Relaxed surfaces of Si9TiFe8Ru2 (R-3m)

Miller indices refer to the conventional cell with roughly a = 3.9 Å, c = 48.8 Å. A slab's termination, or an adsorbate's site, needn't be the most stable one. Unless it was free, the lattice is the bulk crystal's, which may come from another functional.

A (0 1 -1 20) slab (48 Fe, 12 Ru, 54 Si and 6 Ti atoms), relaxed in PBEsol:
120
Lattice="3.9312 0 0 0 27.8925 0 0 0 24.9238" pbc="T T F"
Si 0 8.262 7.204
Si 0 5.586 7.358
Ru 1.966 9.843 7.44
Si 0 11.343 7.386
Ti 0 25.282 7.434
Si 0 0.107 7.464
Si 0 2.82 7.469
Fe 1.966 4.202 7.539
Fe 1.966 6.982 7.499
Ru 1.966 12.804 7.545
Si 0 14.317 7.525
Si 0 16.921 7.534
Si 0 19.615 7.528
Fe 1.966 1.463 7.628
Fe 1.966 20.976 7.599
Si 0 22.458 7.554
Fe 1.966 23.768 7.616
Fe 1.966 15.595 7.694
Fe 1.966 18.27 7.682
Fe 1.966 26.764 7.709
Si 1.966 5.586 9.319
Si 1.966 2.841 9.423
Si 1.966 8.49 9.358
Si 1.966 25.231 9.442
Fe 0 1.449 9.517
Fe 0 4.235 9.46
Ru 0 7.084 9.476
Ru 0 9.977 9.527
Si 1.966 11.413 9.488
Fe 0 12.774 9.536
Si 1.966 14.16 9.527
Si 1.966 16.897 9.547
Fe 0 18.249 9.544
Si 1.966 19.681 9.541
Fe 0 21.032 9.505
Ti 1.966 22.458 9.499
Si 1.966 0.122 9.565
Fe 0 15.523 9.603
Fe 0 23.911 9.565
Fe 0 26.604 9.577
Si 0 2.818 11.341
Si 0 0.065 11.443
Fe 1.966 1.475 11.43
Ru 1.966 4.289 11.429
Si 0 5.723 11.442
Fe 1.966 18.256 11.448
Ru 1.966 7.178 11.525
Fe 1.966 9.987 11.504
Si 0 11.383 11.483
Fe 1.966 12.742 11.472
Si 0 14.105 11.462
Fe 1.966 15.468 11.453
Si 0 16.908 11.508
Ti 0 19.689 11.479
Fe 1.966 21.117 11.542
Si 0 22.462 11.459
Fe 1.966 23.883 11.547
Si 0 25.233 11.501
Fe 1.966 26.592 11.474
Si 0 8.638 11.558
Si 1.966 0.051 13.365
Ru 0 1.512 13.399
Si 1.966 11.349 13.423
Fe 0 12.699 13.377
Fe 0 15.465 13.381
Ti 1.966 16.892 13.445
Si 1.966 19.673 13.416
Si 1.966 25.199 13.441
Fe 0 26.595 13.42
Si 1.966 2.966 13.481
Ru 0 4.4 13.495
Fe 0 7.215 13.493
Si 1.966 8.625 13.48
Fe 0 9.989 13.45
Si 1.966 14.12 13.464
Fe 0 18.326 13.476
Fe 0 21.114 13.47
Si 1.966 22.476 13.462
Fe 0 23.84 13.451
Si 1.966 5.871 13.583
Fe 1.966 9.978 15.347
Fe 1.966 21.059 15.32
Ru 1.966 1.605 15.447
Fe 1.966 7.24 15.406
Si 0 8.567 15.359
Fe 1.966 12.67 15.359
Ti 0 14.123 15.425
Fe 1.966 15.55 15.419
Si 0 16.901 15.383
Fe 1.966 18.333 15.38
Si 0 19.685 15.377
Si 0 22.422 15.396
Fe 1.966 23.808 15.387
Si 0 25.168 15.436
Ru 1.966 26.605 15.397
Fe 1.966 4.454 15.464
Si 0 5.849 15.5
Si 0 11.351 15.482
Si 0 0.199 15.566
Si 0 3.104 15.604
Fe 0 9.818 17.215
Fe 0 18.312 17.242
Fe 0 20.986 17.229
Fe 0 7.227 17.296
Fe 0 12.814 17.308
Fe 0 15.605 17.324
Fe 0 1.707 17.424
Fe 0 4.487 17.385
Si 1.966 14.124 17.37
Si 1.966 16.967 17.395
Si 1.966 19.661 17.39
Si 1.966 22.265 17.398
Ru 0 23.778 17.379
Si 1.966 5.869 17.455
Si 1.966 8.582 17.46
Ti 1.966 11.3 17.489
Si 1.966 25.239 17.537
Ru 0 26.739 17.484
Si 1.966 3.103 17.566
Si 1.966 0.427 17.72

A (11-20) slab (48 Fe, 12 Ru, 54 Si and 6 Ti atoms), relaxed in PBEsol:
120
Lattice="6.809 0 0 2.2697 16.2126 0 0 0 24.528" pbc="T T F"
Si 0 0 7.171
Si 2.244 1.751 7.234
Ti 4.539 8.106 7.224
Si 6.835 14.461 7.234
Ru 4.549 0.875 7.343
Si 4.541 3.322 7.327
Si 2.302 6.524 7.312
Si 6.777 9.689 7.312
Si 4.537 12.891 7.327
Ru 4.53 15.337 7.343
Fe 6.824 2.538 7.428
Si 6.8 4.903 7.362
Fe 6.859 7.271 7.394
Fe 2.219 8.942 7.394
Si 2.278 11.31 7.362
Fe 2.254 13.674 7.428
Fe 2.269 4.124 7.462
Fe 4.52 5.63 7.497
Fe 4.558 10.583 7.497
Fe 6.81 12.089 7.462
Si 3.405 0 9.235
Ru 1.135 0.871 9.332
Si 5.66 1.784 9.264
Si 1.131 3.326 9.308
Si 3.401 4.87 9.347
Si 5.694 6.536 9.285
Fe 3.428 7.254 9.307
Ti 1.135 8.106 9.284
Fe 5.651 8.959 9.307
Si 3.385 9.677 9.285
Si 5.677 11.342 9.347
Si 7.948 12.887 9.308
Si 3.418 14.429 9.264
Ru 7.944 15.341 9.332
Fe 3.407 2.517 9.351
Fe 5.69 4.119 9.395
Fe 1.149 5.649 9.39
Fe 7.929 10.564 9.39
Fe 3.389 12.093 9.395
Fe 5.672 13.695 9.351
Si 0 0 11.278
Ru 4.541 0.877 11.274
Si 2.265 1.799 11.275
Fe 6.815 2.519 11.288
Si 4.539 3.33 11.283
Fe 2.277 4.12 11.3
Si 6.812 4.887 11.291
Fe 4.534 5.652 11.295
Si 2.272 6.541 11.28
Fe 6.803 7.241 11.289
Ti 4.539 8.106 11.266
Fe 2.275 8.971 11.289
Si 6.807 9.672 11.28
Fe 4.544 10.561 11.295
Si 2.267 11.326 11.291
Fe 6.802 12.093 11.3
Si 4.54 12.883 11.283
Fe 2.264 13.693 11.288
Si 6.814 14.414 11.275
Ru 4.538 15.335 11.274
Fe 3.41 2.519 13.24
Si 1.134 3.33 13.245
Fe 5.681 4.12 13.228
Si 3.407 4.887 13.237
Fe 1.13 5.652 13.233
Si 5.677 6.541 13.248
Fe 3.399 7.241 13.239
Fe 5.68 8.971 13.239
Si 3.402 9.672 13.248
Fe 7.949 10.561 13.233
Si 5.671 11.326 13.237
Fe 3.398 12.093 13.228
Si 7.945 12.883 13.245
Fe 5.668 13.693 13.24
Si 3.405 0 13.25
Ru 1.136 0.877 13.254
Si 5.669 1.799 13.253
Ti 1.135 8.106 13.262
Si 3.409 14.414 13.253
Ru 7.942 15.335 13.254
Fe 2.285 4.119 15.133
Fe 4.554 5.649 15.138
Fe 4.525 10.564 15.138
Fe 6.794 12.093 15.133
Ru 4.539 0.871 15.196
Fe 6.812 2.517 15.177
Si 4.535 3.326 15.22
Si 6.806 4.87 15.181
Si 2.29 6.536 15.243
Fe 6.832 7.254 15.221
Ti 4.539 8.106 15.244
Fe 2.247 8.959 15.221
Si 6.789 9.677 15.243
Si 2.273 11.342 15.181
Si 4.543 12.887 15.22
Fe 2.267 13.695 15.177
Ru 4.539 15.341 15.196
Si 0 0 15.293
Si 2.256 1.784 15.264
Si 6.823 14.429 15.264
Fe 1.116 5.63 17.031
Fe 7.963 10.583 17.031
Fe 3.42 2.538 17.1
Fe 5.674 4.124 17.066
Fe 3.455 7.271 17.134
Fe 5.624 8.942 17.134
Fe 3.405 12.089 17.066
Fe 5.659 13.674 17.1
Ru 1.145 0.875 17.185
Si 1.137 3.322 17.201
Si 3.396 4.903 17.166
Si 5.706 6.524 17.216
Si 3.373 9.689 17.216
Si 5.683 11.31 17.166
Si 7.942 12.891 17.201
Ru 7.934 15.337 17.185
Si 5.648 1.751 17.294
Ti 1.135 8.106 17.304
Si 3.43 14.461 17.294
Si 3.405 0 17.357

A (0001) slab (8 Fe, 2 Ru, 9 Si and 1 Ti atoms), relaxed in PBEsol with the first 8 atoms held:
20
Lattice="3.9312 0 0 -1.9656 3.4045 0 0 0 30.0325" pbc="T T F"
Si 0 0 12.248
Fe 1.966 1.135 13.003
Si 0 2.27 13.875
Fe 0 0 14.594
Ti 1.966 1.135 15.456
Fe 0 2.27 16.318
Si 0 0 17.038
Fe 1.966 1.135 17.909
Si 0 0 7.459
Ru 1.966 1.135 8.319
Si 0 2.27 9.099
Fe 0 0 9.931
Si 1.966 1.135 10.704
Fe 0 2.27 11.495
Si 0 2.27 18.688
Fe 0 0 19.41
Si 1.966 1.135 20.224
Fe 0 2.27 20.953
Si 0 0 21.823
Ru 1.966 1.135 22.532

A (11-23) slab (48 Fe, 12 Ru, 54 Si and 6 Ti atoms), relaxed in PBEsol with the first 44 atoms held:
120
Lattice="6.809 0 0 -1.1348 16.3313 0 0 0 26.302" pbc="T T F"
Si 3.405 14.048 11.033
Ru 1.135 14.984 11.147
Si 5.674 15.858 11.253
Ru 4.539 0.401 11.359
Si 2.27 1.337 11.472
Fe 0 2.054 11.559
Si 4.539 2.853 11.656
Fe 2.27 3.631 11.75
Si 0 4.389 11.842
Fe 4.539 5.139 11.933
Si 2.27 6.004 12.038
Fe 0 6.718 12.125
Ti 4.539 7.574 12.228
Fe 2.27 8.43 12.332
Si 0 9.144 12.419
Fe 4.539 10.009 12.524
Si 2.27 10.76 12.614
Fe 0 11.517 12.706
Si 4.539 12.296 12.801
Fe 2.27 13.094 12.898
Si 0 13.811 12.984
Ru 4.539 14.748 13.098
Si 2.27 15.622 13.204
Ru 1.135 0.164 13.31
Si 5.674 1.101 13.423
Fe 3.405 1.818 13.51
Si 1.135 2.616 13.607
Fe 5.674 3.395 13.702
Si 3.405 4.152 13.793
Fe 1.135 4.902 13.884
Si 5.674 5.768 13.989
Fe 3.405 6.482 14.076
Ti 1.135 7.338 14.18
Fe 5.674 8.193 14.283
Si 3.405 8.908 14.37
Fe 1.135 9.773 14.475
Si 5.674 10.523 14.566
Fe 3.405 11.281 14.658
Si 1.135 12.059 14.752
Fe 5.674 12.858 14.849
Si 3.405 13.575 14.936
Ru 1.135 14.511 15.049
Si 5.674 15.385 15.155
Ru 3.405 16.259 15.261
Si 6.645 0.335 7.382
Si 2.216 1.989 7.525
Ru 4.392 0.995 7.577
Fe 0.002 2.586 7.795
Si 4.51 3.369 7.773
Si -0.051 4.923 7.945
Fe 2.226 4.207 7.981
Si 2.296 6.556 8.088
Fe 4.496 5.62 8.182
Ti 4.54 8.082 8.187
Fe 0.038 7.238 8.265
Fe 2.22 8.878 8.467
Si -0.03 9.611 8.47
Si 2.283 11.189 8.702
Fe 4.561 10.47 8.763
Fe 0.008 11.948 8.92
Si 4.551 12.764 8.897
Si 0.042 14.257 9.02
Fe 2.273 13.49 9.098
Ru 4.596 15.19 9.134
Si 2.25 15.828 9.081
Ru 1.224 0.577 9.352
Si 5.637 1.569 9.511
Fe 3.373 2.332 9.692
Si 1.13 3.099 9.723
Fe 5.685 3.871 9.878
Si 3.395 4.633 9.932
Fe 1.136 5.395 10.059
Si 5.687 6.275 10.06
Fe 3.424 6.984 10.175
Ti 1.131 7.82 10.252
Fe 5.652 8.658 10.375
Si 3.386 9.368 10.437
Fe 1.124 10.229 10.639
Si 5.678 11.002 10.695
Fe 3.398 11.739 10.831
Si 1.139 12.528 10.859
Fe 5.668 13.353 10.979
Si 2.252 0.838 15.415
Fe -0.003 1.567 15.417
Si 4.533 2.363 15.561
Fe 2.28 3.16 15.58
Si -0.005 3.897 15.718
Fe 4.55 4.671 15.771
Si 2.285 5.535 15.97
Fe 0.019 6.248 16.033
Ti 4.537 7.087 16.159
Fe 2.244 7.925 16.233
Si -0.025 8.639 16.344
Fe 4.525 9.518 16.353
Si 2.26 10.285 16.476
Fe -0.021 11.051 16.524
Si 4.524 11.814 16.685
Fe 2.269 12.601 16.726
Si -0.011 13.415 16.955
Ru 4.483 14.307 17.02
Ru 0 16.04 17.202
Fe 3.418 1.382 17.331
Si 2.309 15.315 17.347
Si 5.66 0.566 17.418
Si 1.13 2.119 17.524
Fe 5.674 2.924 17.496
Fe 1.113 4.424 17.644
Si 3.395 3.696 17.698
Si 5.698 5.279 17.928
Fe 3.449 6.021 17.939
Fe 5.622 7.673 18.144
Ti 1.125 6.819 18.213
Fe 1.146 9.273 18.223
Si 3.358 8.363 18.316
Fe 3.399 10.72 18.429
Si 5.695 9.999 18.456
Si 1.144 11.523 18.609
Fe 5.655 12.285 18.603
Si 3.398 12.994 18.789
Ru 1.197 13.876 18.891
